Relaxed structures: Im-3m Ta(100) on Fm-3m CaSe(100)

8 cells of Ta(100) on 5 of CaSe(100), with [011] along [01-3]; the film is strained by +0.5% and +0.5% in the plane and −0.6% along its normal. The learned potential PET-MAD placed the film on the substrate, for up to three pairs of terminations. DFT then relaxed up to 6 Å on each side of the interface, with the rest of the substrate held and the rest of the film rigid, and the same atoms of each slab alone.

The interface (Ca35Se35Ta56), relaxed in r2SCAN+rVV10:
126
Lattice="4.1864 8.3727 0 -8.3727 4.1864 0 0 0 43.2" pbc="T T F"
Se -2.093 2.092 6.635
Se -6.279 6.279 6.635
Se -2.093 6.279 6.635
Se 2.094 6.279 6.635
Se -2.093 10.465 6.635
Ca -8.372 4.185 6.747
Ca -4.186 4.185 6.747
Ca 0.001 4.185 6.747
Ca -4.186 8.372 6.747
Ca 0.001 8.372 6.747
Ca -2.093 2.093 9.6
Se -4.188 4.186 9.642
Se -0.002 4.186 9.642
Ca -6.279 6.279 9.6
Ca -2.093 6.279 9.6
Ca 2.094 6.279 9.6
Se -4.188 8.372 9.642
Se -0.002 8.372 9.642
Se 4.185 8.372 9.642
Ca -2.093 10.466 9.6
Ca 0 0 12.579
Se -2.093 2.093 12.579
Ca -4.186 4.186 12.579
Ca 0 4.186 12.579
Se -6.279 6.279 12.579
Se -2.093 6.28 12.579
Se 2.093 6.279 12.579
Ca -4.186 8.373 12.579
Ca 0 8.373 12.579
Se -2.093 10.466 12.579
Se 0 0 15.54
Ca -2.093 2.093 15.54
Se -4.186 4.186 15.54
Se 0 4.186 15.54
Ca -6.279 6.279 15.54
Ca -2.093 6.28 15.54
Ca 2.093 6.279 15.54
Se -4.186 8.373 15.54
Se 0 8.373 15.54
Ca -2.093 10.466 15.54
Ca 0 0 18.5
Se -2.093 2.093 18.5
Ca -4.186 4.186 18.5
Ca 0 4.186 18.5
Se -6.279 6.279 18.5
Se -2.093 6.28 18.5
Se 2.093 6.279 18.5
Ca -4.186 8.373 18.5
Ca 0 8.373 18.5
Se -2.093 10.466 18.5
Se -4.207 4.187 21.428
Se -0.004 4.169 21.427
Ca -2.096 6.279 21.376
Se -4.189 8.39 21.427
Se 0.014 8.372 21.427
Ca -2.105 2.096 21.468
Ca -6.279 6.288 21.468
Ca 2.087 6.27 21.468
Se 4.183 8.372 21.505
Ca -2.087 10.463 21.468
Se -2.098 6.28 24.228
Ca -0.094 4.249 24.333
Ca -4.127 4.274 24.333
Ca -4.104 8.308 24.332
Ca -0.068 8.284 24.331
Ca 4.181 8.372 24.439
Se -2.195 2.124 24.508
Se 2.056 6.182 24.511
Se -6.254 6.375 24.51
Se -2.002 10.434 24.512
Ta 2.086 4.185 26.855
Ta -2.098 6.28 26.948
Ta -0.01 10.464 26.856
Ta -1.31 2.83 27.037
Ta -5.548 5.485 27.038
Ta 1.342 7.068 27.038
Ta -2.892 9.722 27.038
Ta 4.178 8.371 27.499
Ta -3.251 4.216 28.387
Ta -0.039 5.126 28.389
Ta -4.162 7.427 28.388
Ta -0.951 8.339 28.39
Ta 0.978 2.207 28.672
Ta -6.172 3.197 28.674
Ta 1.968 9.356 28.672
Ta -5.181 10.347 28.672
Ta -2.101 6.276 30.054
Ta -1.096 3.17 30.221
Ta 2.086 4.183 30.198
Ta -5.207 5.271 30.221
Ta 1.006 7.282 30.221
Ta -3.107 9.383 30.221
Ta -0.008 10.464 30.198
Ta 4.178 8.37 30.325
Ta 1.038 2.09 31.836
Ta -3.148 4.183 31.836
Ta -0.008 5.229 31.836
Ta 3.131 6.276 31.836
Ta -4.195 7.323 31.836
Ta -1.055 8.369 31.836
Ta 2.085 9.416 31.836
Ta -2.102 11.509 31.836
Ta -1.056 3.135 33.505
Ta 2.083 4.182 33.505
Ta -5.243 5.229 33.505
Ta -2.103 6.275 33.505
Ta 1.037 7.322 33.505
Ta 4.177 8.368 33.505
Ta -3.15 9.415 33.505
Ta -0.01 10.461 33.505
Ta 1.034 2.089 35.166
Ta -3.152 4.183 35.166
Ta -0.013 5.229 35.166
Ta 3.127 6.276 35.166
Ta -4.199 7.322 35.166
Ta -1.059 8.369 35.166
Ta 2.081 9.415 35.166
Ta -2.106 11.509 35.166
Ta -1.061 3.137 36.593
Ta 2.079 4.184 36.593
Ta -5.248 5.23 36.593
Ta -2.108 6.277 36.593
Ta 1.032 7.323 36.593
Ta 4.172 8.37 36.593
Ta -3.154 9.416 36.593
Ta -0.015 10.463 36.593

The strained slab of Im-3m Ta(100) alone (Ta56), relaxed in r2SCAN+rVV10:
56
Lattice="4.1864 8.3727 0 -8.3727 4.1864 0 0 0 23.04" pbc="T T F"
Ta -1.055 3.138 6.786
Ta 2.086 4.185 6.786
Ta -5.239 5.23 6.786
Ta -2.101 6.277 6.786
Ta 1.04 7.323 6.786
Ta 4.179 8.37 6.786
Ta -3.147 9.417 6.786
Ta -0.007 10.464 6.786
Ta 1.041 2.091 8.21
Ta -3.145 4.184 8.212
Ta -0.006 5.23 8.212
Ta 3.134 6.276 8.212
Ta -4.192 7.323 8.212
Ta -1.052 8.37 8.211
Ta 2.087 9.416 8.211
Ta -2.099 11.51 8.211
Ta -1.05 3.136 9.843
Ta 2.089 4.183 9.843
Ta -5.238 5.23 9.843
Ta -2.097 6.277 9.843
Ta 1.042 7.323 9.843
Ta 4.182 8.37 9.842
Ta -3.143 9.416 9.843
Ta -0.004 10.462 9.843
Ta 1.043 2.09 11.516
Ta -3.143 4.183 11.516
Ta -0.003 5.229 11.516
Ta 3.136 6.276 11.516
Ta -4.19 7.323 11.516
Ta -1.05 8.369 11.516
Ta 2.09 9.416 11.516
Ta -2.097 11.509 11.516
Ta -1.051 3.135 13.184
Ta 2.089 4.182 13.184
Ta -5.238 5.229 13.184
Ta -2.098 6.275 13.184
Ta 1.042 7.322 13.184
Ta 4.182 8.368 13.184
Ta -3.144 9.415 13.184
Ta -0.005 10.461 13.184
Ta 1.039 2.089 14.846
Ta -3.147 4.183 14.846
Ta -0.007 5.229 14.846
Ta 3.132 6.276 14.846
Ta -4.194 7.322 14.846
Ta -1.054 8.369 14.846
Ta 2.086 9.415 14.846
Ta -2.101 11.509 14.846
Ta -1.056 3.137 16.273
Ta 2.084 4.184 16.273
Ta -5.242 5.23 16.273
Ta -2.103 6.277 16.273
Ta 1.037 7.323 16.273
Ta 4.177 8.37 16.273
Ta -3.149 9.416 16.273
Ta -0.01 10.463 16.273
